Relaxed crystal structures

CBi2 (P4/mmm), relaxed in r2SCAN+rVV10:
{"group": "P4/mmm", "cell": {"a": 3.371, "c": 27.782}, "sites": [["C", "4l", 0.3011, 0, 0], ["Bi", "2g", 0, 0, 0.127], ["Bi", "2g", 0, 0, 0.2358], ["Bi", "2g", 0, 0, 0.4436], ["Bi", "2h", 0.5, 0.5, 0.3448]]}

CBi2 (P-3m1), relaxed in r2SCAN+rVV10:
{"group": "P-3m1", "cell": {"a": 4.316, "c": 30.588}, "sites": [["C", "6g", 0.3333, 0, 0], ["Bi", "2d", "2/3", "1/3", 0.5431], ["Bi", "2c", 0, 0, 0.5987], ["Bi", "2d", "1/3", "2/3", 0.6853], ["Bi", "2d", "2/3", "1/3", 0.7408], ["Bi", "2c", 0, 0, 0.8283], ["Bi", "2d", "1/3", "2/3", 0.8839]]}

CBi2 (P2/m), relaxed in r2SCAN+rVV10:
{"group": "P2/m", "cell": {"a": 4.935, "b": 4.333, "c": 29.721, "beta": 92.32}, "sites": [["C", "2i", 0, 0.1664, 0], ["C", "2j", 0.5, 0.1664, 0], ["C", "4o", 0.25, 0.3336, 0.0002], ["Bi", "2m", 0.5508, 0, 0.5548], ["Bi", "2n", -0.024, 0.5, 0.5548], ["Bi", "2n", 0.0791, 0.5, 0.6622], ["Bi", "2m", 0.5, 0, 0.6622], ["Bi", "2m", 0.6024, 0, 0.7746], ["Bi", "2n", 0.0322, 0.5, 0.7747], ["Bi", "2n", 0.1327, 0.5, 0.8779], ["Bi", "2m", 0.5525, 0, 0.8778]]}

CBi2 (Fmmm), relaxed in r2SCAN+rVV10:
{"group": "Fmmm", "cell": {"a": 11.147, "b": 4.382, "c": 14.803}, "sites": [["C", "8g", 0.0595, 0, 0], ["Bi", "16n", 0.1552, 0, 0.1381]]}

CBi2 (P2), relaxed in r2SCAN+rVV10:
{"group": "P2", "cell": {"a": 4.931, "b": 4.332, "c": 88.133, "beta": 90.78}, "sites": [["C", "1a", 0, 0.5, 0], ["C", "1a", 0, 0.1671, 0], ["C", "1c", 0.5, 0.5, 0], ["C", "1c", 0.5, 0.1671, 0], ["C", "2e", 0.25, 0.6671, 0], ["C", "2e", 0.25, 0, 0], ["C", "2e", 0.0092, 0.1727, 0.038], ["C", "2e", 0.0092, 0.8399, 0.038], ["C", "2e", 0.5092, 0.1728, 0.0379], ["C", "2e", 0.5092, 0.8399, 0.038], ["C", "2e", 0.2592, 0.3399, 0.038], ["C", "2e", 0.2592, 0.6727, 0.038], ["C", "2e", 0.7592, 0.3399, 0.038], ["C", "2e", 0.7592, 0.6728, 0.0379], ["Bi", "2e", 0.5425, -0.0265, 0.5184], ["Bi", "2e", 0.9667, 0.4735, 0.5184], ["Bi", "2e", 0.4759, -0.0265, 0.555], ["Bi", "2e", 0.0516, 0.4735, 0.555], ["Bi", "2e", 0.5607, -0.0265, 0.5917], ["Bi", "2e", 0.9851, 0.4735, 0.5917], ["Bi", "2e", 0.4941, -0.0265, 0.6283], ["Bi", "2e", 0.07, 0.4735, 0.6283], ["Bi", "2e", 0.5789, -0.0265, 0.6651], ["Bi", "2e", 0.0033, 0.4735, 0.6651], ["Bi", "2e", 0.5123, -0.0265, 0.7016], ["Bi", "2e", 0.088, 0.4735, 0.7016], ["Bi", "2e", 0.5973, -0.0266, 0.7385], ["Bi", "2e", 0.0213, 0.4735, 0.7385], ["Bi", "2e", 0.5304, -0.0266, 0.775], ["Bi", "2e", 0.1061, 0.4734, 0.775], ["Bi", "2e", 0.6147, -0.0267, 0.8119], ["Bi", "2e", 0.0399, 0.4733, 0.8119], ["Bi", "2e", 0.5468, -0.0269, 0.8481], ["Bi", "2e", 0.1256, 0.4731, 0.8481], ["Bi", "2e", 0.6307, -0.0272, 0.8859], ["Bi", "2e", 0.0606, 0.4728, 0.8859], ["Bi", "2e", 0.564, -0.0276, 0.9208], ["Bi", "2e", 0.1445, 0.4724, 0.9208]]}

CBi2 (P-3), relaxed in r2SCAN+rVV10:
{"group": "P-3", "cell": {"a": 4.325, "c": 118.128}, "sites": [["C", "2c", 0, 0, 0.0142], ["C", "2d", "1/3", "2/3", 0.0142], ["C", "2d", "2/3", "1/3", 0.0142], ["C", "6g", 0.3333, 0, 0.0142], ["C", "2c", 0, 0, 0.0426], ["C", "2d", "1/3", "2/3", 0.0426], ["C", "2d", "2/3", "1/3", 0.0426], ["C", "6g", 0.6667, -0.0001, 0.0426], ["Bi", "2d", "2/3", "1/3", 0.511], ["Bi", "2c", 0, 0, 0.5254], ["Bi", "2d", "1/3", "2/3", 0.5474], ["Bi", "2d", "2/3", "1/3", 0.5618], ["Bi", "2c", 0, 0, 0.5839], ["Bi", "2d", "1/3", "2/3", 0.5983], ["Bi", "2d", "2/3", "1/3", 0.6203], ["Bi", "2c", 0, 0, 0.6347], ["Bi", "2d", "1/3", "2/3", 0.6567], ["Bi", "2d", "2/3", "1/3", 0.6711], ["Bi", "2c", 0, 0, 0.6932], ["Bi", "2d", "1/3", "2/3", 0.7076], ["Bi", "2d", "2/3", "1/3", 0.7296], ["Bi", "2c", 0, 0, 0.744], ["Bi", "2d", "1/3", "2/3", 0.7661], ["Bi", "2d", "2/3", "1/3", 0.7805], ["Bi", "2c", 0, 0, 0.8026], ["Bi", "2d", "1/3", "2/3", 0.817], ["Bi", "2d", "2/3", "1/3", 0.8391], ["Bi", "2c", 0, 0, 0.8535], ["Bi", "2d", "1/3", "2/3", 0.8758], ["Bi", "2d", "2/3", "1/3", 0.8901], ["Bi", "2c", 0, 0, 0.9127], ["Bi", "2d", "1/3", "2/3", 0.9271]]}

CBi2 (P-3), relaxed in r2SCAN+rVV10:
{"group": "P-3", "cell": {"a": 8.83, "c": 31.456}, "sites": [["C", "6g", 0.1282, 0.1795, 0], ["C", "6g", 0.359, 0.1025, 0], ["C", "6g", 0.5898, 0.0257, 0], ["C", "6g", 0.282, 0.7949, 0], ["C", "2d", "1/3", "2/3", 0], ["Bi", "1b", 0, 0, 0.5], ["Bi", "3f", 0.5, 0, 0.5], ["Bi", "6g", 0.1667, 0.3333, 0.5658], ["Bi", "2d", "2/3", "1/3", 0.5657], ["Bi", "6g", 0.3335, 0.1667, 0.6246], ["Bi", "2d", "1/3", "2/3", 0.6246], ["Bi", "6g", 0.5, 0.0001, 0.6982], ["Bi", "2c", 0, 0, 0.6981], ["Bi", "6g", 0.1666, 0.3332, 0.7529], ["Bi", "2d", "2/3", "1/3", 0.753], ["Bi", "6g", 0.3329, 0.1664, 0.8326], ["Bi", "2d", "1/3", "2/3", 0.8324], ["Bi", "6g", 0.5001, -0.0001, 0.8859], ["Bi", "2c", 0, 0, 0.8861]]}

C13Bi24 (P-3), relaxed in r2SCAN+rVV10:
{"group": "P-3", "cell": {"a": 8.876, "c": 29.585}, "sites": [["C", "6g", 0.1282, 0.1794, -0.0001], ["C", "6g", 0.359, 0.1025, 0.0003], ["C", "6g", 0.5898, 0.0257, -0.0001], ["C", "6g", 0.2821, 0.7949, 0], ["C", "2d", "1/3", "2/3", 0.0002], ["Bi", "6g", 0.1666, 0.3333, 0.542], ["Bi", "2d", "2/3", "1/3", 0.542], ["Bi", "6g", 0.5, 0, 0.5976], ["Bi", "2c", 0, 0, 0.5976], ["Bi", "6g", 0.3333, 0.1665, 0.6821], ["Bi", "2d", "1/3", "2/3", 0.682], ["Bi", "6g", 0.1669, 0.3334, 0.7376], ["Bi", "2d", "2/3", "1/3", 0.7376], ["Bi", "6g", 0.4994, 0.0002, 0.8231], ["Bi", "2c", 0, 0, 0.823], ["Bi", "6g", 0.333, 0.1674, 0.8789], ["Bi", "2d", "1/3", "2/3", 0.8788]]}

CBi2 (P-3m1), relaxed in HSE06+D3:
{"group": "P-3m1", "cell": {"a": 4.299, "c": 28.7}, "sites": [["C", "6g", 0.3333, 0, 0], ["Bi", "2d", "2/3", "1/3", 0.5414], ["Bi", "2c", 0, 0, 0.5993], ["Bi", "2d", "1/3", "2/3", 0.682], ["Bi", "2d", "2/3", "1/3", 0.7398], ["Bi", "2c", 0, 0, 0.8241], ["Bi", "2d", "1/3", "2/3", 0.8822]]}

CBi2 (P2/m), relaxed in HSE06+D3:
{"group": "P2/m", "cell": {"a": 4.874, "b": 4.284, "c": 29.157, "beta": 92.83}, "sites": [["C", "2i", 0, 0.1662, 0], ["C", "2j", 0.5, 0.166, 0], ["C", "4o", 0.25, 0.334, 0.0002], ["Bi", "2m", 0.5507, 0, 0.5546], ["Bi", "2n", -0.0207, 0.5, 0.5545], ["Bi", "2n", 0.0859, 0.5, 0.663], ["Bi", "2m", 0.5099, 0, 0.6631], ["Bi", "2m", 0.6126, 0, 0.7748], ["Bi", "2n", 0.0451, 0.5, 0.7747], ["Bi", "2n", 0.1486, 0.5, 0.8792], ["Bi", "2m", 0.5712, 0, 0.8793]]}

CBi2 (Pc), relaxed in r2SCAN+rVV10:
{"group": "Pc", "cell": {"a": 58.891, "b": 4.932, "c": 4.333, "beta": 92.86}, "sites": [["C", "2a", 0.0002, 0.125, 0.1672], ["C", "2a", 0.0002, 0.125, 0.5001], ["C", "2a", 0.0001, 0.375, 0.6672], ["C", "2a", 0.0001, 0.375, 1], ["C", "2a", 0.057, 0.125, 0.2169], ["C", "2a", 0.057, 0.125, 0.8839], ["C", "2a", 0.0571, 0.375, 0.3841], ["C", "2a", 0.0571, 0.375, 0.7168], ["Bi", "2a", 0.1184, 0.2153, 0.0778], ["Bi", "2a", 0.1695, 0.2833, 0.1233], ["Bi", "2a", 0.2268, 0.2887, -0.1786], ["Bi", "2a", 0.2798, 0.2144, -0.1475], ["Bi", "2a", 0.3357, 0.2886, -0.1155], ["Bi", "2a", 0.3902, 0.2123, -0.0805], ["Bi", "2a", 0.4455, 0.2878, -0.0453], ["Bi", "2a", 0.5001, 0.212, -0.0096], ["Bi", "2a", 0.5555, 0.288, 0.0264], ["Bi", "2a", 0.61, 0.2122, 0.0626], ["Bi", "2a", 0.6653, 0.2882, 0.0995], ["Bi", "2a", 0.72, 0.212, 0.1365], ["Bi", "2a", 0.7752, 0.2874, 0.1743], ["Bi", "2a", 0.8295, 0.2104, 0.2116], ["Bi", "2a", 0.8862, 0.2852, 0.251], ["Bi", "2a", 0.9384, 0.2097, 0.2873]]}
